Relaxed structures from a DFT study of interstitial H in amorphous In-Ga-Zn oxide (In:Ga:Zn = 3:2:1)

They can include metastable forms and reference structures, such as a clean host or a free molecule. Learned potentials proposed many of the starting structures, and made any amorphous part.

A periodic cell (Ga24HIn36O102Zn12, charge +1), relaxed in HSE06:
175
Lattice="13.0773 0 0 0 13.0773 0 0 0 13.0773" pbc="T T T"
In 1.594 0.596 0.039
O 7.259 1.136 0.012
In 1.055 3.913 0.289
O 5.296 6.728 0.458
In 10.57 9.353 0.566
O 0.887 10.444 0.57
Ga 11.791 1.265 0.712
In 8.692 12.819 0.802
In 8.934 5.138 0.896
O 12.57 8.173 0.926
O 2.889 4.804 1.035
O 3.175 8.927 1.051
O 2.803 12.378 1.198
O 1.867 2.199 1.338
O 7.637 11.147 1.325
O 13.074 0.155 1.494
O 4.863 1.438 1.451
Zn 7.674 8.431 1.497
Ga 1.246 8.759 1.572
In 6.771 2.406 1.693
O 5.396 4.026 1.762
O 11.31 2.399 2.086
O 0.168 4.574 2.055
O 10.427 5.867 2.107
O 7.811 6.567 2.141
O 10.943 10.845 2.06
In 3.586 2.965 2.248
O 8.462 3.568 2.222
In 12.371 6.455 2.228
O 6.048 9.239 2.316
In 12.923 11.326 2.305
O 1.363 7.054 2.414
O 9.511 8.646 2.436
Zn 4.231 12.906 2.381
In 5.916 5.895 2.488
O 8.922 0.697 2.559
Ga 2.648 5.77 2.611
Ga 4.306 8.639 2.579
Ga 9.648 2.34 2.858
Zn 1.264 0.83 2.993
Ga 12.565 3.313 3.142
O 4.153 6.842 3.078
O 0.797 9.664 3.142
Ga 6.792 10.856 3.108
O 5.847 12.467 3.299
Ga 9.999 10.085 3.496
O 3.133 0.991 3.607
In 9.443 6.837 3.715
O 6.628 2.215 3.829
O 2.89 4.292 3.794
O 3.656 9.529 4.049
O 8.557 11.106 3.974
O 0.53 2.188 4.095
O 0.64 12.224 4.148
O 11.82 7.034 4.222
Zn 9.222 12.997 4.335
O 6.226 5.105 4.411
Ga 6.26 0.623 4.623
O 11.677 3.954 4.569
Zn 12.835 8.691 4.566
Zn 2.019 10.568 4.591
O 9.359 2.335 4.654
In 7.772 3.758 4.804
O 11.2 9.804 4.854
O 6.229 10.387 4.944
O 10.993 0.213 5
Zn 1.792 3.308 5.067
O 9.14 5.355 5.148
Ga 3.275 0.478 5.343
O 8.761 8.228 5.347
Ga 4.846 9.346 5.476
Ga 12.61 12.694 5.535
In 4.793 5.779 5.658
O 5.71 7.702 5.705
O 7.689 13.058 5.687
In 11.065 2.291 5.831
In 11.915 5.528 5.824
O 4.958 0.935 5.883
O 1.037 9.429 5.896
O 2.924 11.864 5.863
Zn 7.697 10.956 5.968
O 2.966 6.424 6.109
O 2.475 1.796 6.434
Ga 7.333 7.987 6.503
In 10.391 8.823 6.523
H 10.092 11.345 6.684
O 12.668 1.148 6.797
O 0.898 3.779 6.774
O 0.296 6.579 6.795
Zn 2.368 8.107 6.758
O 8.018 3.299 6.932
O 3.849 9.479 7.045
O 9.404 10.744 6.994
O 12.504 11.653 7.089
O 10.959 3.913 7.174
O 4.926 4.317 7.238
O 10.825 6.866 7.199
In 9.338 5.292 7.294
Zn 1.776 5.396 7.262
In 7.994 1.12 7.403
Ga 0.479 10.124 7.534
Ga 0.963 2.124 7.56
In 4.227 2.168 7.583
O 7.737 6.553 7.624
Ga 3.469 11.335 7.552
O 10.063 1.249 7.671
O 7.186 9.461 7.651
O 11.919 9.175 7.993
Zn 6.61 3.64 8.144
Ga 12.603 7.399 8.238
O 6.134 1.62 8.295
O 1.262 8.501 8.409
In 11.514 12.965 8.39
O 5.084 11.242 8.476
O 3.673 0.203 8.561
O 1.859 11.092 8.558
O 7.649 12.647 8.862
In 10.336 2.873 9.021
O 2.4 5.881 8.979
O 5.371 7.229 9.003
Ga 5.593 12.938 9.014
In 5.464 9.308 9.131
In 8.433 10.681 9.106
In 4.356 5.269 9.182
O 0.882 1.352 9.273
O 3.634 3.195 9.283
Ga 7.034 6.572 9.315
O 9.661 4.868 9.422
O 10.516 11.547 9.605
O 6.501 4.781 9.666
O 9.54 9.018 9.758
O 12.503 6.678 9.931
Zn 11.316 9.736 9.867
O 12.086 3.389 10.014
In 2.124 12.757 9.972
O 8.545 2.478 10.114
In 2.076 9.203 10.156
O 11.27 0.817 10.277
O 6.961 9.965 10.472
Ga 12.79 1.838 10.742
O 5.856 0.207 10.775
In 1.675 5.582 10.825
O 4.081 9.046 10.823
O 13.037 9.523 10.803
In 7.793 0.803 10.911
In 11.373 5.152 10.863
O 7.959 6.74 10.856
Ga 3.321 2.668 10.98
In 8.213 4.433 10.999
O 3.917 5.622 11.285
Ga 9.004 8.159 11.276
O 2.192 10.994 11.309
O 1.785 3.564 11.42
Ga 10.57 12.384 11.381
O 3.025 0.862 11.541
O 0.43 12.812 11.505
O 1.841 7.604 11.668
O 8.65 12.13 11.711
In 12.761 7.669 11.92
Ga 0.199 10.984 11.988
O 4.779 2.815 12.05
O 10.664 7.864 12.118
O 9.936 4.683 12.222
O 0.006 5.512 12.222
In 3.938 7.525 12.239
O 11.374 10.943 12.28
In 6.994 10.698 12.39
In 5.061 0.704 12.588
O 12.899 2.15 12.592
O 7.253 4.428 12.828
In 5.147 4.713 12.792
O 8.416 9.072 12.828
O 10.435 0.458 12.947
O 5.168 11.589 12.899
In 3.284 10.783 13.052

A periodic cell (Ga24HIn36O102Zn12, charge +1), relaxed in r2SCAN:
175
Lattice="13.0773 0 0 0 13.0773 0 0 0 13.0773" pbc="T T T"
In 1.565 0.633 0.003
O 7.273 1.121 0.011
In 1.041 3.917 0.3
O 5.318 6.746 0.449
O 0.875 10.462 0.528
In 10.538 9.394 0.55
Ga 11.769 1.302 0.706
In 8.697 12.783 0.822
In 8.975 5.138 0.929
O 12.535 8.235 0.93
O 2.885 4.821 1.048
O 3.184 8.949 1.052
O 2.755 12.411 1.226
O 1.888 2.21 1.335
O 4.872 1.451 1.437
Zn 7.646 8.491 1.447
O 7.638 11.097 1.354
O 13.061 0.183 1.473
Ga 1.248 8.784 1.538
In 6.782 2.472 1.605
O 5.369 4.044 1.746
O 11.305 2.428 2.105
O 0.166 4.586 2.086
In 12.357 6.454 2.109
O 7.755 6.58 2.06
O 10.963 10.817 2.1
In 3.598 2.968 2.281
O 8.484 3.581 2.284
O 10.393 5.912 2.271
O 1.347 7.074 2.338
In 12.95 11.352 2.273
Zn 4.249 12.902 2.347
In 5.846 5.934 2.437
O 9.449 8.621 2.447
O 6.053 9.211 2.369
O 9.012 0.616 2.601
Ga 2.62 5.79 2.61
Ga 4.289 8.679 2.604
Zn 1.312 0.87 2.929
Ga 9.643 2.298 2.871
O 4.107 6.881 3.101
O 0.886 9.715 3.123
Ga 6.81 10.837 3.145
Ga 12.533 3.349 3.189
O 5.842 12.445 3.291
Ga 10.023 10.018 3.52
O 3.18 1.044 3.595
In 9.083 6.818 3.727
O 6.628 2.204 3.769
O 2.932 4.349 3.838
O 0.579 2.227 4.043
O 8.599 11.061 4.005
O 3.693 9.588 4.08
O 0.691 12.279 4.094
O 6.255 5.147 4.348
O 12.29 6.928 4.269
Zn 9.25 12.948 4.384
H 11.411 7.281 4.461
Ga 6.269 0.618 4.592
O 11.634 3.943 4.636
Zn 13.05 8.752 4.6
Zn 2.09 10.661 4.575
O 9.365 2.242 4.675
In 7.751 3.722 4.776
O 11.209 9.45 4.808
O 6.279 10.407 4.997
Zn 1.806 3.333 5.058
O 9.07 5.332 5.167
Ga 3.302 0.557 5.343
O 10.931 13.014 5.335
O 8.704 8.209 5.394
Ga 4.889 9.361 5.505
Ga 12.765 12.781 5.537
In 4.766 5.752 5.583
O 5.695 7.682 5.691
O 7.678 13.053 5.673
O 4.996 0.992 5.882
In 11.016 2.24 5.9
O 1.172 9.485 5.914
O 2.934 11.941 5.869
Zn 7.795 10.935 5.99
In 12.147 5.272 6.095
O 2.969 6.454 6.094
O 2.482 1.898 6.417
O 12.761 1.265 6.594
Ga 7.287 7.927 6.561
In 10.321 8.854 6.633
O 0.857 3.873 6.761
Zn 2.426 8.127 6.802
O 7.986 3.306 6.908
O 0.375 6.625 6.863
O 12.664 11.675 7.035
O 3.892 9.5 7.08
O 9.403 10.769 7.096
O 4.941 4.348 7.227
O 10.874 6.83 7.177
O 10.97 3.84 7.271
In 9.37 5.253 7.324
Zn 1.866 5.424 7.299
In 7.906 1.153 7.386
Ga 0.533 10.152 7.546
Ga 3.505 11.388 7.548
O 9.989 1.206 7.636
Ga 0.937 2.17 7.564
In 4.235 2.227 7.583
In 10.77 12.332 7.635
O 7.742 6.502 7.676
O 7.118 9.377 7.703
O 11.936 9.217 8.005
Zn 6.637 3.69 8.172
Ga 12.62 7.443 8.266
O 6.106 1.673 8.364
O 1.28 8.533 8.421
O 3.68 0.241 8.528
O 5.116 11.274 8.467
O 1.924 11.092 8.577
O 7.635 12.66 8.861
O 2.42 5.978 9.002
O 5.364 7.229 9.042
Ga 5.588 12.965 9.024
In 10.365 2.689 9.146
In 5.412 9.314 9.124
In 8.377 10.623 9.089
In 4.36 5.294 9.199
O 0.938 1.444 9.274
O 3.574 3.253 9.265
Ga 7.031 6.577 9.368
O 9.685 4.798 9.465
O 10.439 11.547 9.576
O 6.481 4.783 9.719
O 9.55 8.951 9.73
O 12.544 6.667 9.944
Zn 11.285 9.78 9.883
In 2.083 12.81 9.912
O 12.157 3.374 10.012
O 8.448 2.481 10.074
In 2.073 9.263 10.171
O 11.074 0.933 10.359
O 6.939 9.917 10.486
Ga 12.723 1.728 10.719
O 5.855 0.104 10.808
In 1.65 5.627 10.838
O 13.016 9.55 10.782
In 7.794 0.773 10.901
In 11.391 5.107 10.862
O 7.954 6.704 10.92
O 4.072 9.125 10.877
Ga 3.296 2.689 10.96
In 8.219 4.401 11.032
O 3.909 5.668 11.304
Ga 9.002 8.144 11.275
O 2.138 11.077 11.314
Ga 10.549 12.456 11.318
O 0.358 12.885 11.441
O 3.011 0.881 11.518
O 1.813 3.63 11.452
O 1.821 7.654 11.698
O 8.637 12.104 11.728
In 12.734 7.703 11.91
Ga 0.162 11.035 11.948
O 4.804 2.821 11.984
O 10.642 7.837 12.148
O 11.342 10.98 12.235
O 9.962 4.643 12.272
O 13.048 5.549 12.289
In 3.921 7.566 12.27
In 6.962 10.728 12.376
In 5.046 0.722 12.576
O 12.898 2.17 12.591
In 5.137 4.718 12.764
O 8.42 9.099 12.807
O 7.261 4.344 12.893
O 10.42 0.449 12.988
In 3.252 10.819 13.047
O 5.153 11.611 12.99

A periodic cell (Ga24HIn36O102Zn12, charge +1), relaxed in HSE06:
175
Lattice="13.0773 0 0 0 13.0773 0 0 0 13.0773" pbc="T T T"
In 1.569 0.627 -0.001
O 7.258 1.143 0.029
In 1.025 3.911 0.295
O 5.306 6.742 0.452
In 10.545 9.4 0.545
O 0.86 10.465 0.53
Ga 11.775 1.298 0.71
In 8.684 12.821 0.818
In 8.983 5.136 0.929
O 12.547 8.213 0.918
O 3.182 8.967 1.039
O 2.851 4.819 1.053
O 2.78 12.41 1.183
O 1.878 2.206 1.316
O 7.638 11.139 1.343
O 4.857 1.46 1.446
Zn 7.642 8.463 1.45
O 13.069 0.176 1.469
Ga 1.246 8.786 1.533
In 6.76 2.464 1.632
O 5.369 4.045 1.721
O 0.1 4.588 2.039
O 11.302 2.414 2.114
In 12.349 6.468 2.126
O 7.739 6.559 2.084
O 10.987 10.778 2.1
In 3.573 2.994 2.236
O 8.484 3.557 2.232
O 10.382 5.932 2.273
O 1.344 7.077 2.34
O 6.052 9.234 2.339
In 12.955 11.352 2.27
O 9.437 8.614 2.448
Zn 4.229 12.923 2.364
In 5.833 5.913 2.45
O 9.028 0.613 2.603
Ga 2.62 5.801 2.606
Ga 4.295 8.687 2.582
Zn 1.289 0.882 2.936
Ga 9.634 2.299 2.865
O 4.111 6.892 3.071
O 0.892 9.724 3.115
Ga 6.812 10.847 3.13
Ga 12.51 3.369 3.186
O 5.831 12.443 3.3
Ga 10.02 10.004 3.512
O 3.153 1.032 3.603
In 9.075 6.814 3.729
O 6.661 2.193 3.773
O 2.911 4.341 3.803
O 0.574 2.26 4.021
O 8.606 11.059 3.988
O 3.708 9.586 4.065
O 0.658 12.279 4.096
O 12.312 6.929 4.269
O 6.207 5.104 4.355
Zn 9.25 12.944 4.378
H 11.43 7.234 4.502
Ga 6.265 0.616 4.594
Zn 13.043 8.767 4.583
Zn 2.099 10.648 4.586
O 9.376 2.271 4.667
O 11.648 3.956 4.657
In 7.736 3.715 4.802
O 11.202 9.451 4.805
O 6.297 10.389 4.981
Zn 1.811 3.327 5.051
O 9.024 5.334 5.164
Ga 3.3 0.558 5.349
O 8.715 8.203 5.404
O 10.911 13.017 5.359
Ga 4.901 9.356 5.489
Ga 12.741 12.774 5.541
In 4.798 5.761 5.639
O 5.715 7.681 5.695
O 7.676 13.056 5.67
O 4.99 1.008 5.869
In 11.004 2.241 5.904
O 1.157 9.485 5.919
O 2.94 11.943 5.872
Zn 7.81 10.936 5.966
In 12.174 5.242 6.135
O 2.995 6.451 6.118
O 2.491 1.896 6.429
O 12.76 1.276 6.565
Ga 7.3 7.938 6.573
In 10.334 8.851 6.622
O 0.875 3.867 6.77
Zn 2.427 8.134 6.8
O 7.98 3.289 6.912
O 0.377 6.605 6.892
O 3.892 9.507 7.045
O 12.644 11.679 7.044
O 10.878 6.824 7.146
O 9.402 10.754 7.096
O 10.96 3.832 7.269
O 4.944 4.347 7.252
In 9.378 5.26 7.311
Zn 1.881 5.424 7.317
In 7.902 1.138 7.384
Ga 0.528 10.159 7.548
Ga 3.497 11.366 7.548
O 9.978 1.197 7.648
Ga 0.934 2.156 7.554
In 4.232 2.214 7.601
In 10.751 12.322 7.634
O 7.758 6.506 7.673
O 7.11 9.373 7.725
O 11.936 9.213 8.002
Zn 6.636 3.667 8.188
O 6.108 1.657 8.344
Ga 12.625 7.452 8.272
O 1.284 8.542 8.429
O 3.686 0.238 8.53
O 5.071 11.251 8.523
O 1.913 11.102 8.572
O 7.61 12.647 8.853
O 2.433 5.943 9.03
O 5.378 7.228 9.047
Ga 5.583 12.95 9.031
In 10.355 2.676 9.15
In 8.371 10.621 9.085
In 4.378 5.291 9.215
In 5.429 9.308 9.164
O 0.934 1.43 9.263
O 3.621 3.244 9.291
O 9.696 4.785 9.448
Ga 7.043 6.575 9.357
O 10.421 11.554 9.57
O 6.501 4.788 9.719
O 9.542 8.972 9.744
O 12.494 6.69 9.942
Zn 11.281 9.79 9.889
In 2.093 12.809 9.912
O 12.141 3.35 10.005
O 8.463 2.487 10.108
In 2.065 9.252 10.185
O 11.075 0.924 10.368
O 6.944 9.943 10.5
Ga 12.722 1.711 10.714
O 5.842 0.178 10.8
In 11.409 5.092 10.836
O 13.018 9.544 10.795
In 7.775 0.796 10.909
In 1.69 5.616 10.867
O 7.973 6.722 10.897
O 4.06 9.096 10.875
Ga 3.311 2.688 10.979
In 8.251 4.43 11.022
O 3.934 5.666 11.312
Ga 9.008 8.157 11.281
O 2.146 11.063 11.309
Ga 10.535 12.459 11.321
O 0.381 12.877 11.441
O 3.012 0.88 11.519
O 1.828 3.627 11.466
O 1.825 7.641 11.697
O 8.624 12.144 11.73
In 12.732 7.687 11.902
O 4.796 2.826 12.025
Ga 0.162 11.033 11.951
O 13.064 5.538 12.242
O 10.65 7.883 12.15
O 11.338 10.986 12.219
O 9.977 4.707 12.261
In 3.922 7.558 12.274
In 6.985 10.737 12.388
In 5.04 0.723 12.589
O 12.894 2.159 12.583
In 5.19 4.728 12.744
O 8.417 9.101 12.817
O 7.287 4.398 12.861
O 5.163 11.611 12.935
O 10.424 0.441 13.003
In 3.272 10.822 13.025

A periodic cell (Ga24HIn36O102Zn12, charge +1), relaxed in r2SCAN:
175
Lattice="13.0773 0 0 0 13.0773 0 0 0 13.0773" pbc="T T T"
In 1.051 3.933 0.288
O 5.325 6.769 0.469
In 10.545 9.344 0.51
O 0.888 10.455 0.563
Ga 11.774 1.304 0.676
In 8.616 12.859 0.788
In 8.972 5.116 0.913
O 12.53 8.243 0.939
O 2.915 4.829 1.024
O 3.188 8.95 1.061
O 2.742 12.401 1.231
O 1.892 2.22 1.328
O 7.658 11.12 1.348
O 4.88 1.471 1.428
O 13.061 0.192 1.481
In 6.764 2.56 1.547
Zn 7.709 8.46 1.499
Ga 1.252 8.776 1.566
O 5.359 4.091 1.811
O 11.354 2.486 2.031
O 0.256 4.622 2.105
O 10.46 5.858 2.116
O 8.556 3.49 2.231
In 12.394 6.481 2.215
O 7.88 6.6 2.154
In 3.598 2.961 2.304
O 10.985 11.084 2.289
In 0.034 11.386 2.322
H 10.588 11.986 2.271
Zn 4.256 12.908 2.327
O 1.382 7.083 2.381
O 9.626 8.73 2.388
O 6.083 9.205 2.364
In 5.952 5.97 2.489
O 9.449 0.415 2.564
Ga 2.652 5.776 2.609
Ga 4.313 8.652 2.593
Ga 9.722 2.219 2.837
Zn 1.324 0.902 2.932
Ga 12.576 3.361 3.15
O 4.152 6.854 3.104
O 0.807 9.659 3.165
Ga 6.799 10.836 3.15
O 5.852 12.451 3.266
O 3.191 1.032 3.581
Ga 9.986 10.039 3.645
O 6.755 2.154 3.709
O 2.928 4.335 3.842
In 9.514 6.828 3.751
O 0.575 2.228 4.049
O 8.554 11.086 4.016
O 3.686 9.555 4.064
O 0.744 12.295 4.141
O 11.83 7.017 4.221
O 6.281 5.094 4.382
Zn 9.255 12.978 4.467
Ga 6.268 0.626 4.574
O 9.422 2.182 4.64
O 11.646 3.938 4.577
Zn 12.858 8.647 4.641
Zn 2.061 10.566 4.617
In 7.84 3.725 4.735
O 11.226 9.739 4.924
O 6.251 10.413 5.001
Zn 1.784 3.34 5.09
O 9.197 5.32 5.17
Ga 3.29 0.51 5.326
O 8.768 8.237 5.321
O 10.943 12.983 5.392
Ga 4.877 9.339 5.498
In 4.758 5.735 5.571
O 5.709 7.668 5.644
Ga 12.771 12.753 5.573
O 7.661 13.057 5.683
O 4.984 0.997 5.839
In 11.077 2.288 5.899
In 11.896 5.507 5.857
O 1.091 9.414 5.899
O 2.956 11.885 5.856
Zn 7.742 10.949 6.037
O 2.955 6.436 6.088
O 2.476 1.829 6.411
Ga 7.325 7.92 6.472
O 12.763 1.251 6.616
In 10.315 8.903 6.641
O 0.884 3.823 6.78
O 0.28 6.619 6.773
Zn 2.398 8.101 6.789
O 7.985 3.3 6.871
O 3.88 9.469 7.075
O 9.381 10.809 7.131
O 12.701 11.687 7.102
O 10.975 3.894 7.237
O 4.915 4.326 7.208
O 10.8 6.89 7.246
Zn 1.764 5.429 7.254
In 7.917 1.163 7.389
In 9.349 5.241 7.359
Ga 0.521 10.117 7.545
Ga 3.51 11.367 7.548
O 9.996 1.225 7.633
Ga 0.948 2.154 7.579
In 4.215 2.207 7.558
O 7.713 6.493 7.617
O 7.14 9.352 7.658
In 10.789 12.35 7.665
O 11.928 9.215 8.022
Zn 6.611 3.689 8.108
Ga 12.571 7.406 8.237
O 6.092 1.651 8.331
O 1.257 8.49 8.415
O 5.156 11.262 8.412
O 3.667 0.2 8.527
O 1.94 11.042 8.589
O 7.646 12.66 8.867
O 2.392 5.945 8.96
O 5.343 7.215 9.015
Ga 5.573 12.957 9.008
In 10.362 2.709 9.126
In 5.416 9.297 9.088
In 8.376 10.616 9.096
In 4.334 5.278 9.174
O 0.936 1.419 9.293
O 3.586 3.222 9.26
Ga 7.013 6.564 9.318
O 9.654 4.795 9.466
O 10.462 11.53 9.616
O 6.472 4.769 9.668
O 9.536 8.947 9.744
O 12.537 6.651 9.931
Zn 11.285 9.747 9.877
In 2.066 12.776 9.917
O 8.434 2.475 10.05
O 12.143 3.38 10.009
In 2.061 9.245 10.159
O 11.067 0.926 10.353
O 6.925 9.916 10.477
Ga 12.71 1.733 10.701
O 5.841 0.121 10.79
In 7.796 0.748 10.84
In 1.63 5.623 10.8
O 4.072 9.122 10.847
O 12.995 9.541 10.814
In 11.359 5.112 10.859
O 7.917 6.69 10.887
Ga 3.293 2.683 10.956
In 8.158 4.381 11.027
O 3.903 5.677 11.286
Ga 8.986 8.105 11.265
O 2.132 11.05 11.33
Ga 10.553 12.445 11.337
O 1.818 3.635 11.443
O 3.004 0.869 11.514
O 0.331 12.839 11.466
O 1.822 7.646 11.689
O 8.623 12.106 11.734
In 12.74 7.672 11.919
O 4.781 2.838 12.009
Ga 0.159 11.009 11.983
O 10.637 7.781 12.116
O 9.911 4.604 12.232
In 3.937 7.571 12.247
O 13.046 5.531 12.266
O 11.326 10.957 12.344
In 6.971 10.698 12.385
In 5.04 0.735 12.562
O 12.922 2.153 12.567
In 5.048 4.74 12.827
O 8.418 9.06 12.817
O 7.212 4.339 12.925
O 10.419 0.436 12.978
In 3.268 10.814 13.048
O 5.165 11.619 12.989
In 1.56 0.637 13.074
O 7.263 1.173 13.062

A periodic cell (Ga24HIn36O102Zn12, charge +1), relaxed in HSE06:
175
Lattice="13.0773 0 0 0 13.0773 0 0 0 13.0773" pbc="T T T"
O 7.253 1.184 0.007
In 1.045 3.929 0.281
O 5.31 6.769 0.464
In 10.548 9.341 0.502
O 0.869 10.461 0.574
Ga 11.784 1.298 0.679
In 8.614 12.882 0.787
In 8.975 5.111 0.913
O 12.538 8.226 0.926
O 2.894 4.826 1.03
O 3.182 8.97 1.053
O 2.765 12.404 1.196
O 1.887 2.219 1.31
O 7.652 11.154 1.336
O 4.87 1.482 1.438
O 13.075 0.188 1.479
Zn 7.705 8.44 1.497
In 6.751 2.549 1.572
Ga 1.247 8.779 1.565
O 5.365 4.093 1.79
O 11.35 2.465 2.042
O 0.191 4.623 2.055
O 10.441 5.886 2.115
O 8.557 3.468 2.185
In 12.382 6.49 2.217
O 7.861 6.587 2.171
In 3.579 2.986 2.264
O 6.082 9.225 2.342
O 10.993 11.091 2.297
In 0.031 11.389 2.326
H 10.586 11.983 2.271
Zn 4.241 12.931 2.344
O 1.373 7.082 2.38
O 9.629 8.737 2.371
In 5.941 5.952 2.505
O 9.434 0.418 2.567
Ga 2.655 5.789 2.603
Ga 4.318 8.661 2.575
Ga 9.711 2.216 2.834
Zn 1.31 0.914 2.936
Ga 12.558 3.376 3.142
O 4.157 6.866 3.074
Ga 6.798 10.846 3.139
O 0.806 9.666 3.16
O 5.842 12.451 3.279
O 3.17 1.025 3.589
Ga 9.983 10.037 3.63
O 6.787 2.149 3.717
O 2.904 4.329 3.807
In 9.503 6.816 3.758
O 0.571 2.256 4.027
O 8.555 11.082 4.004
O 3.698 9.551 4.054
O 0.715 12.295 4.144
O 11.831 7.013 4.218
O 6.247 5.063 4.392
Zn 9.257 12.978 4.463
Ga 6.267 0.628 4.577
O 9.439 2.206 4.638
O 11.666 3.956 4.592
Zn 12.855 8.659 4.626
Zn 2.071 10.554 4.628
In 7.825 3.718 4.766
O 11.212 9.726 4.914
O 6.264 10.395 4.989
Zn 1.784 3.334 5.084
O 9.163 5.316 5.166
Ga 3.292 0.51 5.331
O 8.775 8.227 5.328
O 10.924 12.973 5.42
Ga 4.885 9.333 5.487
In 4.788 5.742 5.627
Ga 12.749 12.748 5.577
O 5.723 7.666 5.653
O 7.661 13.061 5.681
O 4.98 1.013 5.827
In 11.074 2.306 5.904
In 11.908 5.521 5.859
O 1.082 9.414 5.906
O 2.963 11.887 5.861
Zn 7.752 10.949 6.017
O 2.98 6.429 6.113
O 2.486 1.817 6.426
Ga 7.335 7.927 6.483
O 12.759 1.262 6.586
In 10.323 8.903 6.63
O 0.914 3.809 6.789
O 0.283 6.605 6.795
Zn 2.399 8.103 6.793
O 7.981 3.282 6.879
O 3.88 9.473 7.05
O 9.378 10.794 7.133
O 12.685 11.69 7.109
O 10.969 3.899 7.231
O 4.92 4.322 7.232
O 10.802 6.892 7.221
Zn 1.772 5.424 7.272
In 7.917 1.147 7.388
In 9.36 5.246 7.353
Ga 0.518 10.123 7.549
O 9.989 1.218 7.647
Ga 0.946 2.138 7.57
In 4.212 2.194 7.576
O 7.731 6.494 7.615
Ga 3.503 11.349 7.551
O 7.136 9.347 7.674
In 10.773 12.34 7.663
O 11.928 9.212 8.018
Zn 6.61 3.66 8.13
Ga 12.573 7.412 8.24
O 6.094 1.632 8.311
O 1.257 8.498 8.425
O 3.671 0.195 8.536
O 5.125 11.244 8.452
O 1.932 11.05 8.59
O 7.631 12.653 8.867
O 2.404 5.915 8.984
O 5.358 7.213 9.015
Ga 5.568 12.944 9.017
In 10.35 2.697 9.131
In 5.43 9.291 9.115
In 8.372 10.613 9.093
In 4.349 5.273 9.187
O 0.928 1.4 9.284
O 3.634 3.213 9.285
Ga 7.023 6.558 9.309
O 9.662 4.78 9.453
O 10.45 11.536 9.611
O 6.49 4.771 9.672
O 9.529 8.966 9.755
O 12.496 6.668 9.927
Zn 11.283 9.755 9.877
In 2.074 12.774 9.923
O 12.124 3.355 10.005
O 8.447 2.479 10.084
In 2.053 9.24 10.169
O 11.065 0.915 10.37
O 6.927 9.943 10.485
Ga 12.706 1.716 10.698
O 5.832 0.186 10.785
In 7.784 0.759 10.84
In 11.375 5.097 10.835
In 1.665 5.616 10.823
O 4.061 9.091 10.832
O 12.996 9.537 10.827
O 7.935 6.703 10.865
Ga 3.306 2.682 10.974
In 8.185 4.403 11.022
O 3.925 5.673 11.29
Ga 8.991 8.114 11.268
O 2.142 11.035 11.332
Ga 10.543 12.442 11.343
O 3.005 0.87 11.516
O 1.832 3.636 11.452
O 0.354 12.827 11.472
O 1.825 7.635 11.685
O 8.616 12.138 11.736
In 12.739 7.659 11.908
O 4.772 2.842 12.048
Ga 0.158 11.004 11.992
O 10.645 7.817 12.112
O 9.923 4.664 12.222
O 13.06 5.523 12.225
In 3.939 7.564 12.24
O 11.32 10.953 12.339
In 6.99 10.708 12.391
In 5.042 0.737 12.576
O 12.922 2.141 12.56
In 5.094 4.749 12.811
O 8.413 9.061 12.819
O 7.233 4.378 12.899
O 5.172 11.618 12.938
O 10.428 0.421 12.997
In 3.284 10.82 13.036
In 1.566 0.633 13.071
